Relaxed structures from a DFT study of an adlayer of atomic O on Si-terminated IrSi(011) (axes b < a < c)

They can include metastable forms and reference structures, such as a clean host or a free molecule. Learned potentials proposed many of the starting structures, and made any amorphous part.

A slab (Ir48O12Si48), relaxed in rev-vdW-DF2 with the first 48 atoms held:
108
Lattice="13.176 0 0 -5.5698 11.9409 0 0 0 22.5" pbc="T T F"
Si 6.923 2.416 6
Si -0.296 2.818 6
Si 2.237 5.401 6
Si 8.194 5.803 6
Si -2.449 8.386 6
Si 3.507 8.788 6
Si 6.04 11.371 6
Si -1.179 11.774 6
Ir 0.398 0.6 6.788
Ir 4.62 2.107 6.788
Ir 8.888 3.585 6.788
Ir -0.066 5.092 6.788
Ir 4.201 6.571 6.788
Ir 8.423 8.078 6.788
Ir -0.485 9.556 6.788
Ir 3.737 11.063 6.788
Ir 6.696 0.194 7.05
Ir 10.963 1.672 7.05
Ir 2.009 3.179 7.05
Ir 6.277 4.657 7.05
Ir -2.677 6.164 7.05
Ir 1.59 7.643 7.05
Ir 5.812 9.15 7.05
Ir -3.096 10.628 7.05
Si 2.703 0.961 7.837
Si 8.66 1.364 7.837
Si 11.193 3.947 7.837
Si 3.973 4.349 7.837
Si 6.506 6.932 7.837
Si -0.713 7.334 7.837
Si 1.82 9.917 7.837
Si 7.777 10.319 7.837
Si 12.434 0.724 8.916
Si 5.215 1.126 8.916
Si 7.747 3.709 8.916
Si 0.528 4.111 8.916
Si 3.061 6.694 8.916
Si 9.018 7.096 8.916
Si -1.625 9.68 8.916
Si 4.331 10.082 8.916
Ir 10.131 0.415 9.704
Ir 1.222 1.894 9.704
Ir 5.444 3.401 9.704
Ir 9.712 4.879 9.704
Ir 0.758 6.386 9.704
Ir 5.025 7.864 9.704
Ir -3.929 9.371 9.704
Ir 0.339 10.849 9.704
Ir 11.775 2.922 9.948
Ir 2.402 8.892 9.948
Ir 7.553 1.563 9.951
Ir 2.88 4.548 9.985
Ir 7.099 5.919 9.969
Ir -1.82 7.534 9.951
Ir 6.683 10.518 9.985
Ir -2.274 11.889 9.969
Si 3.508 2.297 10.627
Si -1.188 5.275 10.644
Si 7.311 8.267 10.627
Si 2.615 11.246 10.644
Si 9.531 2.655 10.755
Si 4.832 5.637 10.815
Si 0.158 8.626 10.755
Si -4.541 11.607 10.815
Si -0.062 1.907 11.813
Si 3.741 7.878 11.813
Si 6.056 2.465 11.888
Si 8.491 4.941 11.864
Si 1.368 5.377 11.882
Si -3.316 8.436 11.888
Si -0.882 10.912 11.864
Si 5.171 11.347 11.882
Ir 6.768 0.181 12.384
Ir 1.977 3.11 12.355
Ir -2.605 6.152 12.384
Ir 5.78 9.08 12.355
Ir 4.148 1.233 12.546
Ir 7.952 7.203 12.546
Ir 10.797 1.633 12.551
Ir -0.63 4.133 12.576
Ir 6.168 4.729 12.556
Ir 1.424 7.604 12.552
Ir 3.173 10.104 12.576
Ir -3.205 10.7 12.556
Ir 8.333 2.77 12.728
Ir -1.039 8.741 12.728
Ir 3.629 5.796 12.897
Ir 7.432 11.766 12.896
Si 3.816 2.95 14.005
Si 10.491 4.517 14.046
Si -0.722 5.968 14.041
Si 7.62 8.92 14.005
Si 1.118 10.488 14.047
Si 3.082 11.939 14.04
O 4.767 4.268 14.158
O -4.606 10.239 14.158
Si 1.605 1.93 14.26
Si 5.408 7.901 14.26
O 9.933 0.912 14.373
O 9.201 3.63 14.416
O 0.559 6.882 14.373
O -0.171 9.601 14.416
O 0.482 0.857 14.605
O 4.285 6.828 14.605
O -1.697 5.229 15.226
O 2.106 11.2 15.226
O 2.831 2.403 15.289
O 6.634 8.373 15.289

A slab (Ir48O12Si48), relaxed in rev-vdW-DF2 with the first 48 atoms held:
108
Lattice="13.176 0 0 -5.5698 11.9409 0 0 0 22.5" pbc="T T F"
Si 6.923 2.416 6
Si -0.296 2.818 6
Si 2.237 5.401 6
Si 8.194 5.803 6
Si -2.449 8.386 6
Si 3.507 8.788 6
Si 6.04 11.371 6
Si -1.179 11.774 6
Ir 0.398 0.6 6.788
Ir 4.62 2.107 6.788
Ir 8.888 3.585 6.788
Ir -0.066 5.092 6.788
Ir 4.201 6.571 6.788
Ir 8.423 8.078 6.788
Ir -0.485 9.556 6.788
Ir 3.737 11.063 6.788
Ir 6.696 0.194 7.05
Ir 10.963 1.672 7.05
Ir 2.009 3.179 7.05
Ir 6.277 4.657 7.05
Ir -2.677 6.164 7.05
Ir 1.59 7.643 7.05
Ir 5.812 9.15 7.05
Ir -3.096 10.628 7.05
Si 2.703 0.961 7.837
Si 8.66 1.364 7.837
Si 11.193 3.947 7.837
Si 3.973 4.349 7.837
Si 6.506 6.932 7.837
Si -0.713 7.334 7.837
Si 1.82 9.917 7.837
Si 7.777 10.319 7.837
Si 12.434 0.724 8.916
Si 5.215 1.126 8.916
Si 7.747 3.709 8.916
Si 0.528 4.111 8.916
Si 3.061 6.694 8.916
Si 9.018 7.096 8.916
Si -1.625 9.68 8.916
Si 4.331 10.082 8.916
Ir 10.131 0.415 9.704
Ir 1.222 1.894 9.704
Ir 5.444 3.401 9.704
Ir 9.712 4.879 9.704
Ir 0.758 6.386 9.704
Ir 5.025 7.864 9.704
Ir -3.929 9.371 9.704
Ir 0.339 10.849 9.704
Ir 11.78 2.928 9.949
Ir 7.094 5.913 9.948
Ir 2.408 8.898 9.949
Ir -2.279 11.884 9.95
Ir 7.554 1.565 9.958
Ir 2.868 4.55 9.957
Ir -1.819 7.535 9.956
Ir 6.67 10.52 9.957
Si 3.501 2.291 10.647
Si -1.186 5.276 10.646
Si 7.303 8.262 10.646
Si 2.617 11.247 10.647
Si 9.535 2.645 10.774
Si 4.849 5.63 10.774
Si 0.162 8.616 10.773
Si -4.525 11.601 10.773
Si -0.017 1.932 11.84
Si 8.474 4.917 11.842
Si 3.786 7.902 11.84
Si -0.901 10.887 11.841
Si 6.032 2.433 11.888
Si 1.345 5.417 11.888
Si -3.343 8.402 11.888
Si 5.146 11.389 11.889
Ir 6.728 0.172 12.367
Ir 2.042 3.158 12.367
Ir -2.644 6.144 12.367
Ir 5.846 9.129 12.367
Ir 4.067 1.161 12.582
Ir 10.82 1.697 12.573
Ir -0.62 4.145 12.581
Ir 6.133 4.684 12.573
Ir 7.869 7.131 12.581
Ir 1.446 7.667 12.571
Ir 3.184 10.116 12.581
Ir -3.24 10.651 12.57
Ir 8.31 2.773 12.752
Ir 3.623 5.758 12.751
Ir -1.064 8.741 12.751
Ir 7.427 11.727 12.751
Si 1.962 1.531 14.043
Si 3.923 2.979 14.036
Si 10.454 4.513 14.042
Si -0.764 5.966 14.035
Si 5.765 7.501 14.043
Si 7.726 8.95 14.035
Si 1.077 10.486 14.043
Si 3.038 11.936 14.036
O 9.818 1.012 14.333
O 5.132 3.998 14.333
O 0.448 6.981 14.332
O -4.239 9.967 14.332
O 0.647 0.69 14.427
O 9.136 3.675 14.428
O 4.449 6.66 14.426
O -0.238 9.645 14.425
O 2.951 2.244 15.219
O -1.734 5.228 15.218
O 6.756 8.214 15.218
O 2.069 11.199 15.218

A slab (Ir48O12Si48), relaxed in rev-vdW-DF2 with the first 48 atoms held:
108
Lattice="13.176 0 0 -5.5698 11.9409 0 0 0 22.5" pbc="T T F"
Si 6.923 2.416 6
Si -0.296 2.818 6
Si 2.237 5.401 6
Si 8.194 5.803 6
Si -2.449 8.386 6
Si 3.507 8.788 6
Si 6.04 11.371 6
Si -1.179 11.774 6
Ir 0.398 0.6 6.788
Ir 4.62 2.107 6.788
Ir 8.888 3.585 6.788
Ir -0.066 5.092 6.788
Ir 4.201 6.571 6.788
Ir 8.423 8.078 6.788
Ir -0.485 9.556 6.788
Ir 3.737 11.063 6.788
Ir 6.696 0.194 7.05
Ir 10.963 1.672 7.05
Ir 2.009 3.179 7.05
Ir 6.277 4.657 7.05
Ir -2.677 6.164 7.05
Ir 1.59 7.643 7.05
Ir 5.812 9.15 7.05
Ir -3.096 10.628 7.05
Si 2.703 0.961 7.837
Si 8.66 1.364 7.837
Si 11.193 3.947 7.837
Si 3.973 4.349 7.837
Si 6.506 6.932 7.837
Si -0.713 7.334 7.837
Si 1.82 9.917 7.837
Si 7.777 10.319 7.837
Si 12.434 0.724 8.916
Si 5.215 1.126 8.916
Si 7.747 3.709 8.916
Si 0.528 4.111 8.916
Si 3.061 6.694 8.916
Si 9.018 7.096 8.916
Si -1.625 9.68 8.916
Si 4.331 10.082 8.916
Ir 10.131 0.415 9.704
Ir 1.222 1.894 9.704
Ir 5.444 3.401 9.704
Ir 9.712 4.879 9.704
Ir 0.758 6.386 9.704
Ir 5.025 7.864 9.704
Ir -3.929 9.371 9.704
Ir 0.339 10.849 9.704
Ir 7.523 1.52 9.893
Ir 11.759 2.911 9.937
Ir -1.824 7.53 9.9
Ir 2.861 4.535 9.968
Ir 7.098 5.93 9.954
Ir 2.399 8.895 9.953
Ir 6.68 10.514 9.967
Ir -2.276 11.884 9.972
Si 3.511 2.286 10.628
Si -1.181 5.273 10.577
Si 2.63 11.234 10.645
Si 7.34 8.262 10.663
Si 9.473 2.639 10.77
Si 4.788 5.668 10.762
Si 0.116 8.62 10.803
Si -4.532 11.577 10.83
Si -0.045 1.884 11.784
Si 6.088 2.404 11.932
Si 8.515 4.997 11.856
Si 1.341 5.406 11.886
Si 3.794 7.911 11.881
Si -3.297 8.504 11.893
Si -0.885 10.867 11.885
Si 5.183 11.367 11.903
Ir 1.966 3.096 12.337
Ir -2.595 6.193 12.284
Ir 6.769 0.165 12.365
Ir 5.834 9.075 12.372
Ir 4.146 1.197 12.534
Ir -0.597 4.142 12.495
Ir 6.153 4.692 12.452
Ir 1.467 7.654 12.543
Ir 10.856 1.727 12.585
Ir 8.03 7.29 12.611
Ir 3.215 10.139 12.599
Ir -3.209 10.724 12.621
Ir 8.484 2.931 12.86
Ir 3.559 5.765 12.854
Ir -1.012 8.725 12.901
Ir 7.407 11.768 12.898
Si 10.378 4.145 13.642
O 6.647 6.105 13.904
Si 8.612 0.042 14.035
Si 3.768 2.905 13.987
Si -1.04 5.842 14.024
O 4.646 4.269 14.092
Si 7.501 9.033 14.077
Si 1.144 10.49 14.07
Si 5.633 7.42 14.205
O -4.632 10.278 14.226
Si 1.531 1.966 14.261
O -0.021 7.08 14.268
O 9.746 1.136 14.367
O 4.128 6.896 14.501
O -0.182 9.707 14.518
O 0.402 0.901 14.607
O -2.086 4.919 15.02
O 2.108 11.245 15.239
O 2.777 2.386 15.28
O 6.583 8.339 15.292

A slab (Ir48O16Si48), relaxed in rev-vdW-DF2 with the first 48 atoms held:
112
Lattice="13.176 0 0 -5.5698 11.9409 0 0 0 22.5" pbc="T T F"
Si 6.923 2.416 6
Si -0.296 2.818 6
Si 2.237 5.401 6
Si 8.194 5.803 6
Si -2.449 8.386 6
Si 3.507 8.788 6
Si 6.04 11.371 6
Si -1.179 11.774 6
Ir 0.398 0.6 6.788
Ir 4.62 2.107 6.788
Ir 8.888 3.585 6.788
Ir -0.066 5.092 6.788
Ir 4.201 6.571 6.788
Ir 8.423 8.078 6.788
Ir -0.485 9.556 6.788
Ir 3.737 11.063 6.788
Ir 6.696 0.194 7.05
Ir 10.963 1.672 7.05
Ir 2.009 3.179 7.05
Ir 6.277 4.657 7.05
Ir -2.677 6.164 7.05
Ir 1.59 7.643 7.05
Ir 5.812 9.15 7.05
Ir -3.096 10.628 7.05
Si 2.703 0.961 7.837
Si 8.66 1.364 7.837
Si 11.193 3.947 7.837
Si 3.973 4.349 7.837
Si 6.506 6.932 7.837
Si -0.713 7.334 7.837
Si 1.82 9.917 7.837
Si 7.777 10.319 7.837
Si 12.434 0.724 8.916
Si 5.215 1.126 8.916
Si 7.747 3.709 8.916
Si 0.528 4.111 8.916
Si 3.061 6.694 8.916
Si 9.018 7.096 8.916
Si -1.625 9.68 8.916
Si 4.331 10.082 8.916
Ir 10.131 0.415 9.704
Ir 1.222 1.894 9.704
Ir 5.444 3.401 9.704
Ir 9.712 4.879 9.704
Ir 0.758 6.386 9.704
Ir 5.025 7.864 9.704
Ir -3.929 9.371 9.704
Ir 0.339 10.849 9.704
Ir 7.528 1.534 9.947
Ir 11.762 2.893 9.934
Ir 2.84 4.528 9.948
Ir 2.39 8.862 9.912
Ir -2.304 11.85 9.901
Ir 7.081 5.9 9.965
Ir -1.843 7.517 9.959
Ir 6.66 10.485 9.952
Si 3.488 2.268 10.588
Si -1.193 5.248 10.604
Si 2.627 11.214 10.595
Si 7.326 8.232 10.671
Si 9.531 2.631 10.786
Si 4.807 5.659 10.774
Si 0.152 8.613 10.786
Si -4.568 11.583 10.798
Si 5.977 2.304 11.832
Si 8.451 4.834 11.838
Si 3.8 7.828 11.841
Si -0.905 10.801 11.839
Si -0.088 1.872 11.859
Si 1.278 5.371 11.853
Si -3.413 8.403 11.854
Si 5.133 11.288 11.857
Ir 1.925 2.99 12.285
Ir -2.74 5.976 12.318
Ir 1.084 11.924 12.306
Ir 5.797 9.026 12.366
Ir 4.047 1.116 12.48
Ir -0.639 4.134 12.541
Ir 6.071 4.545 12.486
Ir 3.181 10.056 12.498
Ir 10.808 1.546 12.595
Ir 7.947 7.187 12.618
Ir 1.443 7.65 12.578
Ir -3.219 10.755 12.577
Ir 8.283 2.677 12.706
Ir 3.504 5.708 12.713
Ir -1.148 8.688 12.698
Ir 7.384 11.665 12.861
O 7.609 0.964 13.877
O 2.866 3.964 13.868
O 6.583 6.061 13.856
O -1.806 7.009 13.883
Si 2.133 1.083 13.98
Si 10.588 4.277 14.022
Si 1.239 10.03 13.986
Si 7.438 8.922 14.086
Si 4.056 2.811 14.166
Si -0.599 5.878 14.225
Si 5.531 7.328 14.199
O -4.715 10.187 14.18
Si 3.202 11.736 14.214
O 5.462 3.598 14.325
O 10.179 0.58 14.418
O 0.585 0.824 14.402
O 9.274 3.414 14.383
O 0.785 6.686 14.413
O -0.245 9.518 14.391
O 4.077 6.671 14.47
O 3.143 1.757 15.159
O -1.575 4.873 15.225
O 2.234 10.7 15.181
O 6.477 8.256 15.284

A slab (Ir48O16Si48), relaxed in rev-vdW-DF2 with the first 48 atoms held:
112
Lattice="13.176 0 0 -5.5698 11.9409 0 0 0 22.5" pbc="T T F"
Si 6.923 2.416 6
Si -0.296 2.818 6
Si 2.237 5.401 6
Si 8.194 5.803 6
Si -2.449 8.386 6
Si 3.507 8.788 6
Si 6.04 11.371 6
Si -1.179 11.774 6
Ir 0.398 0.6 6.788
Ir 4.62 2.107 6.788
Ir 8.888 3.585 6.788
Ir -0.066 5.092 6.788
Ir 4.201 6.571 6.788
Ir 8.423 8.078 6.788
Ir -0.485 9.556 6.788
Ir 3.737 11.063 6.788
Ir 6.696 0.194 7.05
Ir 10.963 1.672 7.05
Ir 2.009 3.179 7.05
Ir 6.277 4.657 7.05
Ir -2.677 6.164 7.05
Ir 1.59 7.643 7.05
Ir 5.812 9.15 7.05
Ir -3.096 10.628 7.05
Si 2.703 0.961 7.837
Si 8.66 1.364 7.837
Si 11.193 3.947 7.837
Si 3.973 4.349 7.837
Si 6.506 6.932 7.837
Si -0.713 7.334 7.837
Si 1.82 9.917 7.837
Si 7.777 10.319 7.837
Si 12.434 0.724 8.916
Si 5.215 1.126 8.916
Si 7.747 3.709 8.916
Si 0.528 4.111 8.916
Si 3.061 6.694 8.916
Si 9.018 7.096 8.916
Si -1.625 9.68 8.916
Si 4.331 10.082 8.916
Ir 10.131 0.415 9.704
Ir 1.222 1.894 9.704
Ir 5.444 3.401 9.704
Ir 9.712 4.879 9.704
Ir 0.758 6.386 9.704
Ir 5.025 7.864 9.704
Ir -3.929 9.371 9.704
Ir 0.339 10.849 9.704
Ir 11.762 2.894 9.925
Ir 7.076 5.88 9.924
Ir 2.389 8.865 9.925
Ir -2.297 11.85 9.925
Ir 7.531 1.541 9.953
Ir 2.845 4.526 9.952
Ir -1.842 7.511 9.952
Ir 6.648 10.497 9.952
Si 3.493 2.264 10.61
Si -1.194 5.249 10.61
Si 7.296 8.235 10.61
Si 2.609 11.219 10.61
Si 9.53 2.64 10.791
Si 4.844 5.626 10.79
Si 0.158 8.611 10.791
Si -4.529 11.595 10.792
Si -0.046 1.843 11.848
Si 5.971 2.361 11.839
Si 8.443 4.829 11.848
Si 1.286 5.346 11.839
Si 3.757 7.814 11.848
Si -3.402 8.332 11.839
Si -0.931 10.799 11.848
Si 5.089 11.316 11.839
Ir 6.622 0.011 12.315
Ir 1.936 2.997 12.315
Ir -2.75 5.982 12.315
Ir 5.739 8.967 12.315
Ir 4.033 1.118 12.528
Ir -0.653 4.104 12.528
Ir 7.836 7.089 12.528
Ir 3.15 10.074 12.528
Ir 10.813 1.607 12.585
Ir 6.127 4.593 12.584
Ir 1.44 7.578 12.586
Ir -3.247 10.562 12.587
Ir 8.259 2.688 12.707
Ir 3.573 5.673 12.707
Ir -1.114 8.658 12.707
Ir 7.376 11.643 12.708
O 7.598 1.004 13.878
O 2.911 3.989 13.878
O -1.776 6.973 13.879
O 6.713 9.959 13.879
Si 2.096 1.217 14.011
Si 10.586 4.199 14.009
Si 5.899 7.183 14.01
Si 1.212 10.17 14.009
Si 4.094 2.837 14.218
Si -0.593 5.821 14.217
Si 7.895 8.807 14.219
Si 3.21 11.792 14.217
O 0.706 0.491 14.399
O 10.175 0.651 14.41
O 9.194 3.478 14.398
O 5.489 3.637 14.411
O 4.506 6.464 14.398
O 0.802 6.621 14.411
O -0.179 9.448 14.398
O -3.886 9.606 14.412
O 3.11 1.831 15.21
O -1.577 4.814 15.208
O 6.912 7.799 15.209
O 2.227 10.786 15.209

A slab (Ir48O20Si48), relaxed in rev-vdW-DF2 with the first 48 atoms held:
116
Lattice="13.176 0 0 -5.5698 11.9409 0 0 0 22.5" pbc="T T F"
Si 6.923 2.416 6
Si -0.296 2.818 6
Si 2.237 5.401 6
Si 8.194 5.803 6
Si -2.449 8.386 6
Si 3.507 8.788 6
Si 6.04 11.371 6
Si -1.179 11.774 6
Ir 0.398 0.6 6.788
Ir 4.62 2.107 6.788
Ir 8.888 3.585 6.788
Ir -0.066 5.092 6.788
Ir 4.201 6.571 6.788
Ir 8.423 8.078 6.788
Ir -0.485 9.556 6.788
Ir 3.737 11.063 6.788
Ir 6.696 0.194 7.05
Ir 10.963 1.672 7.05
Ir 2.009 3.179 7.05
Ir 6.277 4.657 7.05
Ir -2.677 6.164 7.05
Ir 1.59 7.643 7.05
Ir 5.812 9.15 7.05
Ir -3.096 10.628 7.05
Si 2.703 0.961 7.837
Si 8.66 1.364 7.837
Si 11.193 3.947 7.837
Si 3.973 4.349 7.837
Si 6.506 6.932 7.837
Si -0.713 7.334 7.837
Si 1.82 9.917 7.837
Si 7.777 10.319 7.837
Si 12.434 0.724 8.916
Si 5.215 1.126 8.916
Si 7.747 3.709 8.916
Si 0.528 4.111 8.916
Si 3.061 6.694 8.916
Si 9.018 7.096 8.916
Si -1.625 9.68 8.916
Si 4.331 10.082 8.916
Ir 10.131 0.415 9.704
Ir 1.222 1.894 9.704
Ir 5.444 3.401 9.704
Ir 9.712 4.879 9.704
Ir 0.758 6.386 9.704
Ir 5.025 7.864 9.704
Ir -3.929 9.371 9.704
Ir 0.339 10.849 9.704
Ir 11.774 2.892 9.842
Ir -2.306 11.832 9.808
Ir -1.871 7.453 9.94
Ir 2.405 8.883 9.948
Ir 6.609 10.445 9.935
Ir 7.494 1.477 9.956
Ir 2.827 4.503 9.968
Ir 7.107 5.944 10.097
Si 3.501 2.239 10.551
Si -1.183 5.218 10.61
Si 9.448 2.657 10.693
Si 4.85 5.602 10.736
Si 0.12 8.602 10.716
Si 2.748 11.22 10.726
Si -4.605 11.58 10.672
Si 7.237 8.292 10.845
Si 0.071 1.834 11.797
Si 5.923 2.179 11.83
Si 1.203 5.22 11.794
Si 3.858 7.837 11.813
Si -3.439 8.245 11.758
Si -0.866 10.715 11.816
Si 8.37 4.8 11.873
Ir 10.878 1.555 12.225
Ir 2.016 2.985 12.287
Ir 10.424 5.803 12.328
Ir -3.211 10.595 12.348
Ir 3.978 0.99 12.374
Ir 1.366 7.459 12.422
Ir 1.071 11.822 12.414
Ir -0.629 4.043 12.499
Ir 5.978 4.385 12.546
Ir 3.469 5.617 12.584
Ir -1.212 8.58 12.637
Ir 3.111 10.045 12.638
Ir 8.239 2.609 12.674
Ir 7.956 7.1 12.726
Ir 7.398 11.672 12.716
Ir 5.767 9.028 12.767
Si 4.94 11.364 13.149
O 11.367 2.734 13.825
O -1.819 6.908 13.8
O 1.916 8.725 13.932
O 7.361 9.965 13.884
O 7.605 0.95 13.986
O 6.496 5.993 13.964
O 2.598 3.418 14.127
O 0.798 0.679 14.229
Si 3.919 2.397 14.215
Si 10.425 4.084 14.178
Si -0.713 5.724 14.23
Si 0.874 9.998 14.24
O 5.255 3.348 14.3
O 0.737 6.432 14.29
Si 5.23 6.955 14.314
Si -4.257 9.479 14.269
O 8.915 3.536 14.406
O -0.631 9.457 14.427
O 3.834 6.195 14.492
O 8.761 7.876 14.463
Si 2.847 11.559 14.523
Si -3.309 11.888 14.487
O 5.418 8.472 14.774
O 4.453 11.781 14.775
O 3.37 1.037 15.141
O -1.735 4.866 15.273
O -3.603 10.503 15.412
O 1.731 10.774 15.46

A slab (Ir48O20Si48), relaxed in rev-vdW-DF2 with the first 48 atoms held:
116
Lattice="13.176 0 0 -5.5698 11.9409 0 0 0 22.5" pbc="T T F"
Si 6.923 2.416 6
Si -0.296 2.818 6
Si 2.237 5.401 6
Si 8.194 5.803 6
Si -2.449 8.386 6
Si 3.507 8.788 6
Si 6.04 11.371 6
Si -1.179 11.774 6
Ir 0.398 0.6 6.788
Ir 4.62 2.107 6.788
Ir 8.888 3.585 6.788
Ir -0.066 5.092 6.788
Ir 4.201 6.571 6.788
Ir 8.423 8.078 6.788
Ir -0.485 9.556 6.788
Ir 3.737 11.063 6.788
Ir 6.696 0.194 7.05
Ir 10.963 1.672 7.05
Ir 2.009 3.179 7.05
Ir 6.277 4.657 7.05
Ir -2.677 6.164 7.05
Ir 1.59 7.643 7.05
Ir 5.812 9.15 7.05
Ir -3.096 10.628 7.05
Si 2.703 0.961 7.837
Si 8.66 1.364 7.837
Si 11.193 3.947 7.837
Si 3.973 4.349 7.837
Si 6.506 6.932 7.837
Si -0.713 7.334 7.837
Si 1.82 9.917 7.837
Si 7.777 10.319 7.837
Si 12.434 0.724 8.916
Si 5.215 1.126 8.916
Si 7.747 3.709 8.916
Si 0.528 4.111 8.916
Si 3.061 6.694 8.916
Si 9.018 7.096 8.916
Si -1.625 9.68 8.916
Si 4.331 10.082 8.916
Ir 10.131 0.415 9.704
Ir 1.222 1.894 9.704
Ir 5.444 3.401 9.704
Ir 9.712 4.879 9.704
Ir 0.758 6.386 9.704
Ir 5.025 7.864 9.704
Ir -3.929 9.371 9.704
Ir 0.339 10.849 9.704
Ir 11.76 2.885 9.827
Ir -2.285 11.839 9.824
Ir 7.524 1.495 9.954
Ir 2.845 4.493 9.975
Ir -1.86 7.486 9.98
Ir 2.405 8.888 10.01
Ir 6.625 10.456 9.985
Ir 7.13 5.936 10.123
Si -1.211 5.229 10.517
Si 3.487 2.241 10.596
Si 0.136 8.616 10.724
Si 2.623 11.214 10.683
Si -4.574 11.732 10.743
Si 9.476 2.653 10.785
Si 4.872 5.581 10.798
Si 7.358 8.234 10.774
Si 1.318 5.169 11.791
Si 3.733 7.775 11.794
Si -3.396 8.414 11.827
Si -0.824 10.748 11.83
Si 5.02 11.135 11.77
Si 6.049 2.201 11.886
Si 8.447 4.773 11.895
Ir -2.713 5.897 12.217
Ir 11.015 1.486 12.254
Ir 1.789 2.825 12.322
Ir -0.614 3.874 12.296
Ir 4.043 1.025 12.42
Ir 1.353 7.428 12.435
Ir 5.757 8.867 12.424
Ir -3.205 10.754 12.435
Ir 1.135 11.884 12.436
Ir 6.134 4.397 12.571
Ir -1.189 8.608 12.64
Ir 3.19 10.05 12.607
Ir 7.234 11.373 12.611
Ir 3.53 5.562 12.69
Ir 8.064 7.214 12.776
Ir 8.514 2.603 12.918
Si 0.245 1.497 13.603
O -1.762 6.721 13.81
O 2.909 3.613 13.874
O 1.825 8.921 13.87
O 6.65 6.041 14.016
Si -0.543 5.608 14.067
Si 4.16 2.533 14.178
O 0.851 6.407 14.191
Si 0.732 10.136 14.236
O 3.727 11.174 14.211
O 5.506 3.441 14.325
Si 11.27 3.504 14.285
O 9.674 3.647 14.271
Si 5.331 6.918 14.331
O 11.903 1.937 14.363
O 5.485 8.506 14.433
O -0.721 9.45 14.432
Si -4.201 9.834 14.405
O 7.494 10.584 14.381
Si 7.925 0.093 14.527
O 8.718 8.216 14.454
O 3.954 6.17 14.612
Si 2.576 0.204 14.693
O 8.142 1.652 14.777
O 1.195 1.11 14.887
O 3.753 1.271 15.256
O -1.112 4.579 15.265
O -3.26 10.709 15.507
O 1.344 11.072 15.46

A slab (Ir48O21Si48), relaxed in rev-vdW-DF2 with the first 48 atoms held:
117
Lattice="13.176 0 0 -5.5698 11.9409 0 0 0 22.5" pbc="T T F"
Si 6.923 2.416 6
Si -0.296 2.818 6
Si 2.237 5.401 6
Si 8.194 5.803 6
Si -2.449 8.386 6
Si 3.507 8.788 6
Si 6.04 11.371 6
Si -1.179 11.774 6
Ir 0.398 0.6 6.788
Ir 4.62 2.107 6.788
Ir 8.888 3.585 6.788
Ir -0.066 5.092 6.788
Ir 4.201 6.571 6.788
Ir 8.423 8.078 6.788
Ir -0.485 9.556 6.788
Ir 3.737 11.063 6.788
Ir 6.696 0.194 7.05
Ir 10.963 1.672 7.05
Ir 2.009 3.179 7.05
Ir 6.277 4.657 7.05
Ir -2.677 6.164 7.05
Ir 1.59 7.643 7.05
Ir 5.812 9.15 7.05
Ir -3.096 10.628 7.05
Si 2.703 0.961 7.837
Si 8.66 1.364 7.837
Si 11.193 3.947 7.837
Si 3.973 4.349 7.837
Si 6.506 6.932 7.837
Si -0.713 7.334 7.837
Si 1.82 9.917 7.837
Si 7.777 10.319 7.837
Si 12.434 0.724 8.916
Si 5.215 1.126 8.916
Si 7.747 3.709 8.916
Si 0.528 4.111 8.916
Si 3.061 6.694 8.916
Si 9.018 7.096 8.916
Si -1.625 9.68 8.916
Si 4.331 10.082 8.916
Ir 10.131 0.415 9.704
Ir 1.222 1.894 9.704
Ir 5.444 3.401 9.704
Ir 9.712 4.879 9.704
Ir 0.758 6.386 9.704
Ir 5.025 7.864 9.704
Ir -3.929 9.371 9.704
Ir 0.339 10.849 9.704
Ir -2.275 11.879 9.82
Ir 11.784 2.905 9.852
Ir -1.855 7.463 9.93
Ir 7.533 1.554 10.047
Ir 7.108 5.946 9.954
Ir 2.418 8.912 10.03
Ir 6.633 10.446 9.996
Ir 2.859 4.515 10.081
Si 3.517 2.246 10.604
Si -1.157 5.193 10.599
Si 9.485 2.717 10.729
Si 0.143 8.562 10.693
Si 2.61 11.247 10.689
Si -4.63 11.761 10.694
Si 4.998 5.544 10.944
Si 7.383 8.143 10.905
Si 1.308 5.124 11.849
Si 3.8 7.876 11.774
Si -3.378 8.297 11.813
Si -0.817 10.578 11.796
Si 5.054 11.196 11.784
Si 6.399 2.969 11.903
Si 8.616 4.868 11.987
Ir 11.002 1.559 12.173
Ir -2.61 5.976 12.25
Ir -3.22 10.618 12.158
Ir 2.003 2.82 12.316
Ir 4.054 0.759 12.383
Ir 1.361 7.411 12.403
Ir 1.031 11.801 12.435
Ir -0.57 3.773 12.451
Ir 5.798 8.955 12.483
Ir 3.218 10.115 12.598
Ir 7.264 11.442 12.605
Ir 3.566 5.763 12.71
Ir -1.164 8.496 12.654
Ir 8.664 2.667 12.934
O 5.266 2.296 13.013
Ir 6.527 5.073 12.995
Ir 8.112 7.376 13.116
Si -0.086 1.592 13.684
O 3.218 3.845 13.692
O 1.858 8.915 13.824
O -1.707 6.681 13.9
Si -0.493 5.545 14.149
O 1.528 1.664 14.198
O 0.908 6.361 14.177
Si 0.739 10.089 14.22
O 3.681 11.349 14.173
Si 4.551 3.105 14.327
Si -3.992 10.257 14.341
O -0.691 9.359 14.43
Si 7.818 0.143 14.498
Si 2.968 0.782 14.474
O 9.822 3.423 14.463
Si 5.343 7.409 14.47
O 5.448 9.009 14.527
O 7.741 11.088 14.488
Si 11.424 3.371 14.576
O 3.988 6.572 14.56
O 6.758 6.622 14.587
O 8.912 8.654 14.566
O 7.817 1.732 14.669
O 5.7 4.168 14.666
O 12.186 1.96 15.037
O -2.965 11.307 15.233
O 3.958 1.874 15.272
O -1.059 4.633 15.419
O 1.316 11.057 15.444
